Relaxed structures from a DFT study of the asymmetric 48.9° grain boundary (1 -4 0)/(-10 -2 7) (Σ51) in fluorite CoSi2

They can include metastable forms and reference structures, such as a clean host or a free molecule. Learned potentials proposed many of the starting structures, and made any amorphous part.

A form of the boundary (145 Co and 290 Si atoms), relaxed in r2SCAN:
435
Lattice="13.552 0 -0.0035 4.1699 12.8946 0.01 -4.8616 -0.0155 31.7077" pbc="T T T"
Co 0 0 0
Co 10.424 4.319 0.046
Si 7.825 0.775 0.347
Si 4.675 5.068 0.328
Si 3.135 7.209 0.314
Si 15.132 9.332 0.299
Si 13.558 11.489 0.304
Si 6.24 2.933 0.353
Co 10.948 7.935 0.632
Co 7.817 12.259 0.62
Co 14.062 3.676 0.682
Si 5.217 8.693 0.923
Si 3.644 10.865 0.934
Si 11.472 0.137 0.985
Si 9.901 2.285 0.997
Si 8.33 4.447 1.001
Si 6.777 6.58 0.983
Co 4.14 3.063 1.316
Co 14.613 7.307 1.307
Co 11.464 11.628 1.251
Si 13.524 1.646 1.618
Si 8.858 8.071 1.573
Si 7.301 10.224 1.561
Si 5.735 12.376 1.59
Si 11.981 3.812 1.682
Si 10.443 5.938 1.67
Co 4.684 6.692 1.946
Co 15.127 10.992 1.915
Co 7.814 2.423 1.962
Si 3.618 1.02 2.222
Si 12.511 7.408 2.221
Si 10.941 9.609 2.2
Si 9.383 11.765 2.224
Si 2.063 3.187 2.319
Si 14.078 5.296 2.306
Co 5.21 10.336 2.52
Co 11.451 1.774 2.62
Co 8.329 6.088 2.63
Si 7.278 0.382 2.869
Si 5.718 2.568 2.92
Si 2.613 6.81 2.924
Si 14.658 8.973 2.858
Si 13.025 11.142 2.853
Si 4.113 4.684 2.957
Co 1.534 1.12 3.21
Co 8.867 9.715 3.181
Co 12.027 5.43 3.359
Si 4.726 8.335 3.525
Si 3.135 10.472 3.514
Si 15.124 12.621 3.53
Si 9.368 1.928 3.59
Si 7.813 4.042 3.578
Si 6.244 6.24 3.558
Co 5.175 0.535 3.84
Co 12.531 9.089 3.762
Co 2.023 4.819 4.009
Si 6.775 9.825 4.101
Si 5.183 11.985 4.107
Si 13.008 1.234 4.221
Si 9.903 5.558 4.178
Si 8.336 7.74 4.215
Si 11.472 3.371 4.276
Co 5.707 4.217 4.534
Co 13.019 12.773 4.505
Co 2.689 8.451 4.559
Si 8.84 11.381 4.719
Si 3.106 0.636 4.778
Si 1.505 2.733 4.823
Si 12.036 7.151 4.848
Si 10.449 9.198 4.754
Si 13.496 4.88 5.071
Co 3.112 12.06 5.19
Co 9.386 3.571 5.274
Co 6.223 7.911 5.283
Si 14.118 8.649 5.27
Si 6.762 0.11 5.401
Si 12.53 10.71 5.378
Si 5.118 2.172 5.528
Si 2.108 6.477 5.54
Si 3.638 4.284 5.655
Co 6.717 11.387 5.743
Co 13.009 2.758 5.934
Co 9.889 7.163 5.879
Si 7.203 3.649 6.132
Si 5.748 5.843 6.084
Si 14.529 12.172 6.054
Si 8.833 1.494 6.174
Si 4.144 7.857 6.181
Si 2.581 10.055 6.232
Co 10.443 10.899 6.323
Co 2.958 2.244 6.494
Si 12.358 0.827 6.74
Si 9.141 5.231 6.693
Si 4.713 11.735 6.677
Si 7.83 7.478 6.78
Co 13.623 7.22 6.875
Si 10.929 3.022 6.991
Si 6.213 9.464 7.016
Co 6.739 1.712 7.131
Si 11.666 6.272 7.095
Co 13.992 9.94 7.064
Si 2.773 0.102 7.173
Si 8.348 10.899 7.251
Co 3.802 5.902 7.356
Si 9.963 8.965 7.372
Co 13.112 4.635 7.485
Si 1.488 5.749 7.735
Si 10.215 12.55 7.728
Co 10.356 0.836 7.832
Si 0.844 2.666 7.752
Si 12.044 10.742 7.947
Co 4.572 3.441 8.361
Si 5.917 5.232 8.394
Si 14.755 11.566 8.414
Co 10.146 7.008 8.528
Si 12.239 8.329 8.458
Si 3.097 1.836 8.712
Co 8.002 8.895 8.658
Co 2.552 9.833 8.712
Si 3.698 7.755 8.806
Si 8.234 1.496 8.945
Si 14.647 8.037 8.898
Si 4 11.533 8.861
Si 8.897 4.992 8.972
Co 8.304 12.516 9
Si 5.573 1.587 9.066
Si 11.488 4.776 9.125
Co 9.99 3.043 9.197
Co 5.27 9.39 9.24
Si 6.845 10.936 9.466
Si 0.533 4.444 9.628
Co 2.357 6.151 9.681
Si 6.283 7.409 9.691
Si 9.26 10.577 9.812
Co 13.229 12.335 9.818
Si 10.785 1.043 9.979
Co 1.409 2.355 10.038
Si 3.114 4.032 10.049
Si -0.065 0.662 10.28
Co 7.161 5.431 10.293
Si 8.715 7.184 10.269
Si 11.925 10.432 10.255
Si 5.665 3.689 10.461
Si 14.513 10.193 10.486
Si 11.344 6.89 10.612
Co 13.015 8.472 10.579
Si 2.51 0.367 10.706
Si 8.313 3.401 10.846
Co 5.149 11.52 10.8
Co 6.795 1.676 10.928
Si 3.468 9.883 10.866
Si 5.155 0.024 11.136
Si 0.58 6.544 11.134
Co 12.46 4.924 11.159
Co 4.548 7.853 11.222
Si 10.907 3.196 11.318
Si 5.998 9.562 11.504
Si 11.855 12.6 11.649
Si -0.096 2.892 11.735
Co 10.313 10.893 11.728
Co 11.913 1.143 11.842
Si 3.108 6.152 11.752
Si 8.775 9.263 11.919
Si 14.452 12.372 11.946
Si 5.647 5.881 11.976
Co 4.132 4.145 12.101
Si 2.493 2.54 12.152
Co 9.768 7.3 12.258
Si 11.428 8.917 12.26
Si 8.23 5.586 12.386
Si 3.573 12.07 12.435
Co 1.974 10.409 12.49
Si 5.2 2.194 12.605
Co 3.58 0.562 12.69
Si 14.01 8.672 12.667
Si 10.871 5.345 12.804
Co 9.316 3.647 12.901
Si 6.158 11.793 12.885
Si 7.772 1.938 13.038
Si 3.042 8.411 13.035
Co 1.517 6.705 13.234
Si -0.072 5.043 13.253
Si 8.741 11.465 13.329
Co 7.15 9.738 13.353
Si 10.338 1.647 13.477
Si 5.584 8.034 13.465
Co 12.951 12.827 13.604
Si 2.532 4.684 13.722
Co 0.943 3.037 13.769
Si 11.384 11.139 13.764
Si -0.614 1.355 13.909
Co 6.677 6.11 13.995
Si 8.238 7.773 13.954
Si 5.149 4.401 14.149
Si 13.986 10.851 14.165
Si 2.009 1.066 14.331
Si 10.838 7.493 14.334
Co 12.435 9.161 14.275
Co 4.604 12.276 14.466
Si 7.752 4.126 14.55
Si 3.034 10.579 14.554
Co 6.2 2.421 14.655
Si 4.615 0.749 14.766
Si 13.47 7.187 14.806
Co 11.888 5.518 14.85
Si 10.327 3.83 14.976
Si 5.621 10.286 15.009
Co 4.08 8.587 15.08
Si 7.201 0.428 15.209
Si 2.536 6.896 15.262
Co 9.793 11.646 15.336
Si -0.624 3.535 15.389
Si 8.217 9.973 15.43
Co 11.363 1.848 15.512
Si 9.827 0.146 15.644
Co 3.575 4.906 15.747
Si 5.133 6.605 15.653
Si 1.992 3.233 15.827
Si 10.86 9.673 15.88
Co 9.277 8 15.959
Si 7.719 6.301 16.053
Si 3.025 12.76 16.063
Co 1.489 11.059 16.194
Si 4.635 2.933 16.277
Si 13.476 9.371 16.318
Co 3.059 1.261 16.37
Si 10.316 6.011 16.444
Si 5.651 12.479 16.498
Co 8.772 4.319 16.627
Si 7.231 2.621 16.698
Si 2.525 9.077 16.73
Si -0.618 5.719 16.901
Co 0.964 7.388 16.856
Si 8.237 12.158 16.94
Co 6.652 10.485 17.051
Co 8.248 0.63 17.24
Si 9.818 2.328 17.153
Si 5.1 8.781 17.156
Co 0.417 3.746 17.432
Si 2.014 5.414 17.373
Si 10.843 11.841 17.376
Si -1.134 2.055 17.541
Si 7.703 8.506 17.558
Co 6.175 6.797 17.711
Si 4.614 5.134 17.752
Si 13.466 11.552 17.797
Si 1.468 1.767 17.942
Co 11.909 9.87 17.937
Si 10.32 8.222 17.985
Co -0.099 0.08 18.103
Si 7.268 4.872 18.241
Si 2.514 11.259 18.23
Si 4.111 1.441 18.378
Co 5.702 3.168 18.353
Co 11.335 6.201 18.473
Si 12.924 7.863 18.453
Si 9.81 4.496 18.672
Si 5.08 10.968 18.669
Si 6.694 1.114 18.822
Co 3.536 9.26 18.805
Si 1.981 7.562 18.903
Si -1.158 4.235 19.04
Co 9.272 12.345 19.017
Si 7.652 10.712 19.102
Co 10.878 2.498 19.217
Si 9.279 0.837 19.272
Si 4.622 7.32 19.321
Si 1.424 3.99 19.446
Co 3.084 5.606 19.448
Co 8.72 8.762 19.605
Si 10.359 10.366 19.554
Si 7.205 7.025 19.73
Si -1.6 0.534 19.761
Si 4.077 3.644 19.787
Co 0.939 11.763 19.865
Co 2.539 2.014 19.978
Si 9.744 6.754 19.954
Si 12.948 10.014 19.972
Si 0.997 0.306 20.057
Si 6.854 3.344 20.203
Si 1.945 9.711 20.389
Co 8.304 5.053 20.484
Co 0.392 7.982 20.548
Si 12.272 6.362 20.572
Si 7.697 12.883 20.57
Si 9.384 3.023 20.841
Co 6.057 11.23 20.779
Co 7.703 1.387 20.907
Si 4.539 9.505 20.86
Si 10.342 12.539 21.001
Co -0.163 4.434 21.128
Si 1.508 6.016 21.094
Si -1.661 2.713 21.22
Si 7.187 9.218 21.245
Si 4.137 5.723 21.437
Co 5.691 7.476 21.413
Si 12.917 12.245 21.427
Si 0.927 2.475 21.451
Si 9.738 8.874 21.657
Co 11.443 10.552 21.669
Si 2.067 11.863 21.728
Co -0.377 0.571 21.888
Si 3.592 2.329 21.895
Si 6.569 5.497 22.015
Co 10.495 6.756 22.025
Si 12.319 8.462 22.078
Si 6.007 1.97 22.241
Co 7.582 3.516 22.466
Co 2.862 9.863 22.51
Si 1.364 8.13 22.582
Si 7.279 11.32 22.64
Co 4.548 0.391 22.707
Si 3.955 7.914 22.735
Si 8.852 1.373 22.845
Si -1.795 4.87 22.808
Si 4.618 11.411 22.762
Si 9.154 5.151 22.901
Co 10.3 3.073 22.994
Co 4.85 4.012 23.048
Si 9.755 11.07 22.995
Si 0.613 4.578 23.248
Co 2.706 5.899 23.178
Si -1.903 1.341 23.293
Si 6.935 7.674 23.312
Co 8.28 9.466 23.345
Si 0.808 2.165 23.759
Co 2.496 12.07 23.875
Si 2.637 0.356 23.978
Si 11.364 7.157 23.971
Si 12.008 10.24 23.954
Co -0.26 8.272 24.222
Si 2.889 3.942 24.334
Co 9.05 7.004 24.35
Si 4.504 2.007 24.455
Si 10.079 12.804 24.534
Co -1.14 2.966 24.643
Si 1.186 6.635 24.611
Co 6.113 11.194 24.575
Si 6.639 3.442 24.69
Si 1.923 9.885 24.716
Co -0.771 5.686 24.831
Si 5.022 5.428 24.927
Si 8.139 1.171 25.03
Si 3.711 7.675 25.013
Si 0.494 12.079 24.966
Co 9.894 10.663 25.213
Co 2.409 2.007 25.384
Si 10.271 2.851 25.474
Si 8.708 5.049 25.525
Si 4.019 11.412 25.533
Si 7.104 7.064 25.623
Si 5.649 9.258 25.575
Si -1.677 0.735 25.653
Co 2.963 5.743 25.827
Co -0.157 10.149 25.772
Co 6.135 1.519 25.964
Si 9.214 8.622 26.052
Si 10.744 6.43 26.166
Si 7.734 10.735 26.179
Si 0.322 2.196 26.329
Si 6.09 12.797 26.305
Si -1.266 4.257 26.437
Co 6.629 4.996 26.424
Co 3.466 9.335 26.433
Co 9.74 0.846 26.516
Si -0.644 8.027 26.635
Si 0.816 5.755 26.859
Si 11.347 10.173 26.883
Si 9.746 12.27 26.928
Si 4.012 1.526 26.988
Si 2.403 3.709 26.952
Co 10.163 4.455 27.148
Co -0.167 0.134 27.201
Co 7.145 8.69 27.172
Si 1.38 9.535 27.43
Si 4.516 5.166 27.491
Si 2.949 7.349 27.528
Si -0.156 11.673 27.486
Si 7.669 0.922 27.599
Si 6.077 3.082 27.606
Co 10.829 8.087 27.697
Co 0.32 3.817 27.945
Co 7.677 12.371 27.866
Si 6.608 6.666 28.148
Si 5.039 8.865 28.128
Si 3.484 10.978 28.116
Si -2.271 0.286 28.177
Si 9.717 2.434 28.193
Si 8.126 4.572 28.182
Co 0.825 7.476 28.348
Co 3.985 3.192 28.526
Co 11.318 11.786 28.497
Si 8.739 8.222 28.75
Si -1.806 3.933 28.848
Si 10.239 6.097 28.783
Si 7.134 10.339 28.786
Si 5.574 12.524 28.837
Si -0.173 1.765 28.853
Co 4.523 6.818 29.077
Co 1.401 11.132 29.086
Co 7.642 2.57 29.186
Si -1.226 7.61 29.401
Si 10.789 9.719 29.388
Si 3.469 1.141 29.483
Si 1.911 3.297 29.507
Si 0.341 5.499 29.486
Si 9.234 11.886 29.484
Co 5.038 10.484 29.744
Co -2.275 1.914 29.792
Co 8.168 6.214 29.76
Si 2.409 6.969 30.037
Si 0.871 9.094 30.025
Si 7.117 0.53 30.117
Si 5.551 2.683 30.146
Si 3.994 4.836 30.133
Si -0.672 11.26 30.089
Co -1.761 5.599 30.4
Co 8.712 9.843 30.39
Co 1.388 1.278 30.456
Si 6.075 6.326 30.723
Si 4.522 8.46 30.706
Si 2.951 10.621 30.71
Si 1.38 12.769 30.722
Si 9.208 2.041 30.773
Si 7.635 4.213 30.783
Co -1.21 9.23 31.024
Co 5.035 0.647 31.086
Co 1.904 4.971 31.075
Si -0.706 1.417 31.402
Si -2.28 3.574 31.407
Si 9.717 5.698 31.393
Si 8.177 7.838 31.379
Si 6.612 9.974 31.354
Si 5.027 12.131 31.359
Co 2.428 8.587 31.66

A form of the boundary (145 Co and 290 Si atoms), relaxed in r2SCAN:
435
Lattice="13.552 0 -0.0057 4.1699 12.8946 -0.0001 -4.9922 -0.1554 31.6928" pbc="T T T"
Co 0 0 0
Co 10.42 4.311 0.048
Si 7.822 0.77 0.343
Si 4.66 5.081 0.328
Si 3.132 7.204 0.301
Si 15.135 9.328 0.299
Si 13.566 11.48 0.303
Si 6.234 2.94 0.356
Co 10.96 7.925 0.625
Co 7.816 12.267 0.622
Co 14.067 3.681 0.692
Si 5.217 8.703 0.914
Si 3.642 10.862 0.92
Si 11.47 0.121 0.98
Si 9.901 2.277 0.995
Si 8.325 4.448 1
Si 6.768 6.591 0.984
Co 11.474 11.621 1.25
Co 4.13 3.073 1.316
Co 14.628 7.311 1.331
Si 13.524 1.645 1.623
Si 8.866 8.063 1.559
Si 7.303 10.229 1.557
Si 5.735 12.392 1.593
Si 11.979 3.798 1.677
Si 10.437 5.932 1.665
Co 4.672 6.714 1.946
Co 15.129 10.979 1.917
Co 7.814 2.419 1.957
Si 3.606 1.03 2.226
Si 12.513 7.391 2.216
Si 10.952 9.601 2.192
Si 9.389 11.763 2.213
Si 2.059 3.197 2.341
Si 14.082 5.297 2.323
Co 5.204 10.344 2.506
Co 11.446 1.749 2.613
Co 8.322 6.091 2.627
Si 7.289 0.376 2.861
Si 5.717 2.591 2.913
Si 4.114 4.699 2.947
Si 14.676 8.972 2.887
Si 13.03 11.122 2.86
Si 2.621 6.836 2.97
Co 1.523 1.136 3.227
Co 8.881 9.699 3.164
Co 12.015 5.417 3.347
Si 4.714 8.353 3.53
Si 3.141 10.471 3.509
Si 15.121 12.606 3.543
Si 9.359 1.908 3.59
Si 7.815 4.043 3.571
Si 6.238 6.261 3.555
Co 5.193 0.552 3.812
Co 12.534 9.062 3.756
Co 2.039 4.839 4.027
Si 6.779 9.818 4.077
Si 5.173 11.995 4.099
Si 11.428 3.361 4.233
Si 9.894 5.547 4.177
Si 8.333 7.74 4.211
Si 12.994 1.212 4.254
Co 5.719 4.248 4.523
Co 13.013 12.752 4.514
Co 2.718 8.494 4.657
Si 8.885 11.394 4.676
Si 3.124 0.679 4.792
Si 12.02 7.126 4.849
Si 10.448 9.185 4.754
Si 1.48 2.748 4.869
Si 13.511 4.927 5.069
Co 3.094 12.019 5.213
Co 9.365 3.553 5.275
Co 6.207 7.92 5.284
Si 14.107 8.62 5.281
Si 6.747 0.103 5.402
Si 12.521 10.685 5.38
Si 5.134 2.185 5.481
Si 3.657 4.312 5.646
Si 2.141 6.488 5.574
Co 6.809 11.434 5.626
Co 12.918 2.801 5.865
Co 9.87 7.152 5.876
Si 7.188 3.659 6.136
Si 5.723 5.858 6.095
Si 14.536 12.176 6.068
Si 8.805 1.483 6.173
Si 4.157 7.892 6.325
Co 10.436 10.889 6.312
Si 2.512 10.067 6.362
Co 3.018 2.292 6.477
Si 4.779 11.691 6.608
Si 9.143 5.218 6.695
Co 13.598 7.12 6.831
Si 7.8 7.453 6.784
Si 12.458 0.803 6.866
Si 6.248 9.574 6.901
Si 10.898 2.936 6.999
Co 6.7 1.72 7.119
Si 11.634 6.213 7.111
Co 13.861 9.834 7.098
Si 2.631 0.111 7.165
Si 8.34 10.956 7.207
Co 3.787 5.874 7.379
Si 9.911 8.966 7.372
Co 13.092 4.552 7.486
Si 0.872 2.521 7.601
Si 1.469 5.674 7.73
Si 10.228 12.531 7.739
Co 10.288 0.783 7.847
Si 11.99 10.743 7.978
Co 0.611 0.308 8.37
Co 4.573 3.411 8.375
Si 5.956 5.171 8.388
Si 12.199 8.293 8.433
Si 14.568 11.505 8.429
Co 10.098 6.987 8.506
Si 3.103 1.785 8.689
Co 7.92 8.826 8.662
Co 2.345 9.757 8.741
Si 3.977 11.15 8.784
Si 8.178 1.494 8.908
Si 3.598 7.785 8.928
Si 14.562 7.919 8.909
Si 8.854 4.942 8.966
Co 8.291 12.434 9.001
Si 5.548 1.534 9.065
Si 11.463 4.688 9.112
Co 9.945 2.997 9.194
Si 6.734 10.74 9.328
Si 0.5 4.335 9.609
Co 2.32 6.055 9.677
Si 6.235 7.395 9.677
Si 9.21 10.505 9.789
Co 13.044 12.333 9.823
Si 10.649 0.969 9.998
Co 1.398 2.239 10.021
Si 3.071 3.939 10.044
Co 7.138 5.372 10.304
Si 8.667 7.12 10.259
Si 11.84 10.339 10.265
Si -0.181 0.616 10.393
Si 5.641 3.624 10.473
Si 14.42 10.106 10.508
Si 11.278 6.797 10.61
Co 12.932 8.38 10.581
Si 2.517 0.264 10.676
Co 5.115 11.469 10.676
Si 8.266 3.341 10.849
Si 3.415 9.79 10.825
Co 6.782 1.574 10.914
Co 12.416 4.83 11.147
Si 0.526 6.456 11.12
Si 9.269 12.829 11.127
Co 4.502 7.773 11.156
Si 10.841 3.127 11.323
Si 5.952 9.488 11.411
Si -0.152 2.795 11.715
Co 10.23 10.796 11.735
Si 11.764 12.501 11.697
Co 11.797 1.057 11.848
Si 3.053 6.071 11.755
Si 8.71 9.174 11.925
Si 5.598 5.811 11.956
Si 14.357 12.286 11.963
Si 2.437 2.45 12.136
Co 4.081 4.061 12.097
Co 9.705 7.218 12.257
Si 11.362 8.827 12.265
Si 8.171 5.51 12.398
Si 3.512 11.97 12.388
Co 1.919 10.329 12.474
Si 5.161 2.112 12.59
Co 3.536 0.484 12.687
Si 13.945 8.587 12.663
Si 10.817 5.266 12.791
Si 6.094 11.716 12.826
Co 9.254 3.571 12.91
Si 7.712 1.861 13.047
Si 2.986 8.331 13.006
Si -0.133 4.966 13.248
Co 1.46 6.621 13.222
Co 7.063 9.668 13.319
Si 8.669 11.383 13.332
Si 5.519 7.964 13.438
Si 10.254 1.561 13.494
Co 12.866 12.741 13.631
Co 0.874 2.954 13.749
Si 2.474 4.597 13.712
Si 11.31 11.047 13.777
Si -0.691 1.275 13.897
Si 8.165 7.701 13.944
Co 6.609 6.036 13.991
Si 5.088 4.325 14.147
Si 13.925 10.767 14.151
Si 1.943 0.981 14.303
Si 10.773 7.411 14.333
Co 12.37 9.079 14.275
Co 4.537 12.191 14.416
Si 2.963 10.496 14.541
Si 7.685 4.052 14.554
Co 6.138 2.347 14.656
Si 4.56 0.669 14.76
Co 11.824 5.437 14.841
Si 13.408 7.104 14.794
Si 10.264 3.751 14.981
Si 5.55 10.205 14.986
Co 4.012 8.506 15.058
Si 7.129 0.35 15.236
Si 2.469 6.813 15.253
Co 9.723 11.563 15.344
Si -0.692 3.451 15.376
Si 8.141 9.89 15.408
Co 11.295 1.767 15.512
Si 5.063 6.524 15.64
Si 9.754 0.066 15.659
Co 3.509 4.822 15.743
Si 1.925 3.152 15.807
Co 9.208 7.921 15.947
Si 10.791 9.592 15.883
Si 2.962 12.677 16.031
Si 7.654 6.219 16.051
Co 1.421 10.976 16.179
Co 2.994 1.18 16.346
Si 4.575 2.854 16.283
Si 13.409 9.292 16.315
Si 10.247 5.931 16.438
Si 5.588 12.393 16.455
Co 8.705 4.238 16.632
Si 7.166 2.538 16.705
Si 2.452 8.992 16.71
Co 0.893 7.307 16.849
Si -0.691 5.64 16.896
Si 8.156 12.074 16.93
Co 6.578 10.396 17.034
Si 9.753 2.247 17.149
Si 5.031 8.692 17.136
Co 8.179 0.553 17.275
Co 0.347 3.665 17.416
Si 1.943 5.332 17.358
Si 10.773 11.762 17.387
Si -1.209 1.977 17.539
Si 7.629 8.418 17.543
Si 4.552 5.042 17.747
Co 6.107 6.707 17.7
Si 13.407 11.468 17.794
Si 1.406 1.696 17.914
Co 11.842 9.79 17.942
Si 10.243 8.147 17.979
Co -0.15 0.002 18.06
Si 2.462 11.182 18.196
Si 7.198 4.779 18.252
Si 4.047 1.36 18.359
Co 5.653 3.075 18.372
Si 12.85 7.777 18.442
Co 11.257 6.122 18.468
Si 5.005 10.882 18.643
Si 9.731 4.413 18.685
Co 3.462 9.172 18.781
Si 6.622 1.027 18.865
Si 1.899 7.477 18.899
Si -1.229 4.156 19.028
Co 9.181 12.259 19.004
Si 7.556 10.632 19.101
Co 10.798 2.414 19.217
Si 9.205 0.774 19.302
Si 4.545 7.233 19.293
Si 1.354 3.916 19.426
Co 3.012 5.525 19.433
Co 8.635 8.682 19.594
Si 10.279 10.293 19.555
Si -1.641 0.458 19.728
Si 7.118 6.933 19.735
Si 4.006 3.569 19.766
Co 0.919 11.687 19.843
Si 9.664 6.672 19.936
Si 0.953 0.242 19.994
Co 2.486 1.947 19.955
Si 12.868 9.948 19.976
Si 6.765 3.255 20.28
Si 1.875 9.617 20.367
Co 8.215 4.97 20.535
Co 0.301 7.914 20.543
Si 3.447 -0.086 20.564
Si 12.191 6.288 20.57
Si 4.45 9.402 20.842
Co 5.935 11.17 20.777
Si 9.302 2.954 20.866
Co 7.601 1.275 21.015
Si 10.199 12.479 21.015
Co -0.215 4.363 21.11
Si 1.439 5.946 21.081
Si -1.704 2.637 21.182
Si 7.075 9.119 21.218
Si 12.898 12.127 21.297
Si 0.876 2.404 21.426
Si 4.049 5.623 21.432
Co 5.578 7.371 21.386
Si 9.645 8.804 21.647
Co 11.318 10.504 21.67
Si 2.067 11.774 21.692
Co -0.327 0.41 21.867
Si 3.506 2.238 21.902
Si 6.482 5.348 22.013
Co 10.397 6.688 22.014
Si 12.217 8.408 22.082
Si 5.983 2.003 22.363
Co 2.772 9.746 22.496
Si 1.253 8.055 22.578
Si 7.169 11.209 22.625
Co 4.425 0.309 22.689
Si 3.862 7.802 22.724
Si -1.845 4.824 22.782
Si 9.119 4.958 22.762
Si 4.538 11.25 22.782
Si 8.739 1.593 22.907
Co 10.371 2.986 22.949
Co 4.796 3.918 23.028
Si 9.613 10.958 23.002
Co 2.618 5.756 23.184
Si -1.851 1.239 23.262
Si 0.518 4.45 23.258
Si 6.761 7.572 23.302
Co 8.143 9.332 23.315
Co 12.105 12.436 23.32
Si 0.726 2 23.712
Co 2.429 11.96 23.844
Si 2.489 0.212 23.952
Si 11.248 7.069 23.961
Si 11.844 10.223 24.09
Co -0.376 8.191 24.205
Si 2.806 3.777 24.319
Co 8.93 6.869 24.312
Si 4.376 1.788 24.484
Si 10.085 12.632 24.525
Co -1.145 2.909 24.593
Si 1.082 6.53 24.58
Co 6.017 11.023 24.572
Si 1.819 9.807 24.692
Si 6.469 3.169 24.789
Si 0.258 11.94 24.824
Si 4.916 5.29 24.907
Co -0.881 5.623 24.86
Si 3.574 7.525 24.996
Si 7.938 1.052 25.083
Co 9.698 10.451 25.213
Si 10.204 2.676 25.329
Co 2.281 1.854 25.379
Si 8.56 4.851 25.366
Si 3.911 11.26 25.518
Si -1.819 0.567 25.623
Si 6.993 6.885 25.595
Si 5.529 9.084 25.555
Co 2.847 5.591 25.815
Co -0.202 9.942 25.825
Si 9.059 8.432 26.044
Co 5.907 1.31 26.065
Si 10.575 6.255 26.117
Si 7.582 10.558 26.21
Si 0.195 2.059 26.311
Si 5.97 12.64 26.289
Si -1.39 4.123 26.409
Co 6.51 4.823 26.407
Co 3.351 9.19 26.416
Co 9.623 0.724 26.478
Si -0.795 7.816 26.621
Si 0.696 5.617 26.842
Si 11.236 9.996 26.821
Si 2.268 3.558 26.937
Si 9.593 12.064 26.898
Si 3.832 1.35 27.015
Co 9.998 4.249 27.034
Co -0.297 -0.009 27.176
Co 6.997 8.495 27.168
Si -0.277 11.532 27.436
Si 4.383 5.003 27.48
Si 2.822 7.196 27.513
Si 1.289 9.382 27.457
Si 7.543 0.748 27.591
Si 5.938 2.926 27.614
Co 10.677 7.904 27.663
Co 0.182 3.681 27.934
Co 7.523 12.192 27.879
Si -2.405 0.137 28.148
Si 6.478 6.482 28.135
Si 4.901 8.701 28.12
Si 3.357 10.836 28.101
Si 9.576 2.272 28.182
Si 8.002 4.39 28.16
Co 0.702 7.326 28.344
Co 3.836 3.044 28.527
Co 11.193 11.607 28.463
Si 10.095 5.907 28.721
Si 8.602 8.044 28.743
Si -0.314 1.621 28.831
Si -1.96 3.771 28.804
Si 7 10.152 28.778
Si 5.427 12.367 28.829
Co 4.394 6.652 29.064
Co 1.271 10.994 29.077
Co 7.512 2.399 29.185
Si 10.658 9.546 29.35
Si -1.365 7.447 29.368
Si 3.328 0.98 29.478
Si 1.765 3.142 29.499
Si 0.203 5.352 29.474
Si 9.11 11.713 29.465
Co 8.044 6.03 29.745
Co 4.902 10.324 29.734
Co -2.413 1.764 29.773
Si 2.28 6.811 30.026
Si 0.738 8.945 30.013
Si 6.981 0.351 30.097
Si 5.414 2.514 30.134
Si 3.851 4.68 30.131
Si -0.807 11.098 30.068
Co 1.242 1.123 30.441
Co -1.911 5.432 30.36
Co 8.587 9.671 30.374
Si 5.949 6.153 30.707
Si 4.392 8.296 30.691
Si 2.816 10.466 30.696
Si 1.246 12.622 30.711
Si 9.075 1.881 30.771
Si 7.499 4.041 30.777
Co -1.351 9.062 30.999
Co 4.9 0.477 31.069
Co 1.757 4.818 31.065
Si 6.483 9.803 31.335
Si 4.894 11.973 31.348
Si -0.849 1.263 31.388
Si -2.419 3.415 31.392
Si 9.585 5.54 31.39
Si 8.057 7.662 31.363
Co 2.297 8.432 31.643
